Relaxed crystal structures

Th3Mo2Os5 (P4/mmm), relaxed in r2SCAN:
{"group": "P4/mmm", "cell": {"a": 3.228, "c": 18.34}, "sites": [["Th", "1a", 0, 0, 0], ["Th", "2g", 0, 0, 0.2156], ["Mo", "2g", 0, 0, 0.4152], ["Os", "1d", 0.5, 0.5, 0.5], ["Os", "2h", 0.5, 0.5, 0.1068], ["Os", "2h", 0.5, 0.5, 0.343]]}

Th3Mo2Os5 (P-6m2), relaxed in r2SCAN:
{"group": "P-6m2", "cell": {"a": 5.664, "c": 20.689}, "sites": [["Th", "1a", 0, 0, 0], ["Mo", "1c", "1/3", "2/3", 0], ["Mo", "1e", "2/3", "1/3", 0], ["Os", "6n", 0.5005, 0.4995, 0.0983], ["Th", "2g", 0, 0, 0.1677], ["Mo", "2i", "2/3", "1/3", 0.2012], ["Th", "2h", "1/3", "2/3", 0.225], ["Os", "6n", 0.8364, 0.1636, 0.2988], ["Th", "2h", "1/3", "2/3", 0.3744], ["Mo", "2i", "2/3", "1/3", 0.3993], ["Th", "2g", 0, 0, 0.4251], ["Os", "3k", 0.4992, 0.5008, 0.5]]}

Th3Mo2Os5 (R-3m), relaxed in r2SCAN:
{"group": "R-3m", "cell": {"a": 5.444, "c": 43.83}, "sites": [["Os", "3a", 0, 0, 0], ["Th", "6c", 0, 0, 0.3442], ["Os", "18h", 0.8307, 0.1693, 0.0498], ["Mo", "6c", 0, 0, 0.4109], ["Mo", "6c", 0, 0, 0.4689], ["Th", "6c", 0, 0, 0.108], ["Th", "6c", 0, 0, 0.2221], ["Os", "9d", 0.5, 0, 0.5]]}

Th3Mo2Os5 (R-3m), relaxed in r2SCAN:
{"group": "R-3m", "cell": {"a": 5.7, "c": 61.454}, "sites": [["Th", "3a", 0, 0, 0], ["Mo", "6c", 0, 0, 0.3331], ["Os", "18h", 0.4993, 0.5007, 0.0329], ["Th", "6c", 0, 0, 0.0567], ["Mo", "6c", 0, 0, 0.4003], ["Th", "6c", 0, 0, 0.2582], ["Os", "18h", 0.1653, 0.8347, 0.0997], ["Th", "6c", 0, 0, 0.2079], ["Mo", "6c", 0, 0, 0.1332], ["Th", "6c", 0, 0, 0.4745], ["Os", "9d", 0.5, 0, 0.5]]}

Th3Mo2Os5 (R-3m), relaxed in r2SCAN:
{"group": "R-3m", "cell": {"a": 5.383, "c": 68.726}, "sites": [["Th", "3a", 0, 0, 0], ["Os", "6c", 0, 0, 0.3342], ["Mo", "18h", 0.5018, 0.4982, 0.0331], ["Th", "6c", 0, 0, 0.0598], ["Os", "6c", 0, 0, 0.4008], ["Th", "6c", 0, 0, 0.257], ["Os", "18h", 0.1683, 0.8317, 0.1011], ["Th", "6c", 0, 0, 0.2079], ["Os", "6c", 0, 0, 0.1336], ["Th", "6c", 0, 0, 0.4755], ["Os", "9d", 0.5, 0, 0.5]]}

Th3Mo2Os5 (R-3m), relaxed in r2SCAN:
{"group": "R-3m", "cell": {"a": 5.707, "c": 122.76}, "sites": [["Os", "9e", 0.5, 0, 0], ["Th", "6c", 0, 0, 0.0149], ["Mo", "6c", 0, 0, 0.3503], ["Mo", "6c", 0, 0, 0.3167], ["Os", "18h", 0.5007, 0.4993, 0.033], ["Th", "6c", 0, 0, 0.0445], ["Mo", "6c", 0, 0, 0.2831], ["Th", "6c", 0, 0, 0.3875], ["Os", "18h", 0.8351, 0.1649, 0.0664], ["Th", "6c", 0, 0, 0.4127], ["Mo", "6c", 0, 0, 0.0832], ["Th", "6c", 0, 0, 0.2462], ["Os", "18h", 0.1664, 0.8336, 0.0999], ["Th", "6c", 0, 0, 0.2207], ["Mo", "6c", 0, 0, 0.4499], ["Th", "6c", 0, 0, 0.1206], ["Os", "18h", 0.5, 0.5, 0.1333], ["Th", "6c", 0, 0, 0.146], ["Mo", "6c", 0, 0, 0.1834], ["Th", "6c", 0, 0, 0.4873], ["Os", "9d", 0.5, 0, 0.5]]}

Th3Mo2Os5 (P-1), relaxed in r2SCAN:
{"group": "P-1", "cell": {"a": 5.221, "b": 5.303, "c": 30.605, "alpha": 91.13, "beta": 94.07, "gamma": 114.83}, "sites": [["Th", "2i", 0.0741, 0.1047, 0.1444], ["Th", "2i", 0.1253, 0.16, 0.2584], ["Th", "2i", 0.1306, 0.4439, 0.5887], ["Th", "2i", 0.1845, 0.4889, 0.7009], ["Th", "2i", 0.2269, 0.2362, 0.4588], ["Th", "2i", 0.2827, 0.5746, 0.8885], ["Mo", "2i", 0.1414, 0.8874, 0.0391], ["Mo", "2i", 0.3525, 0.1157, 0.9516], ["Mo", "2i", 0.3493, 0.0252, 0.3555], ["Mo", "2i", 0.4062, 0.3603, 0.7974], ["Os", "2i", 0.0891, 0.6379, 0.2028], ["Os", "2i", 0.1405, 0.9699, 0.6458], ["Os", "2i", 0.1499, 0.3667, 0.0494], ["Os", "2i", 0.2589, 0.7575, 0.4996], ["Os", "2i", 0.3419, 0.5132, 0.3545], ["Os", "2i", 0.3553, 0.6234, 0.978], ["Os", "2i", 0.4043, 0.7684, 0.1252], ["Os", "2i", 0.4051, 0.8567, 0.7972], ["Os", "2i", 0.4558, 0.102, 0.5729], ["Os", "2i", 0.4696, 0.8378, 0.2783]]}

Th2MoOs3 (R-3m), relaxed in r2SCAN:
{"group": "R-3m", "cell": {"a": 5.768, "c": 12.171}, "sites": [["Mo", "3a", 0, 0, 0], ["Os", "9d", 0.5, 0, 0.5], ["Th", "6c", 0, 0, 0.3718]]}
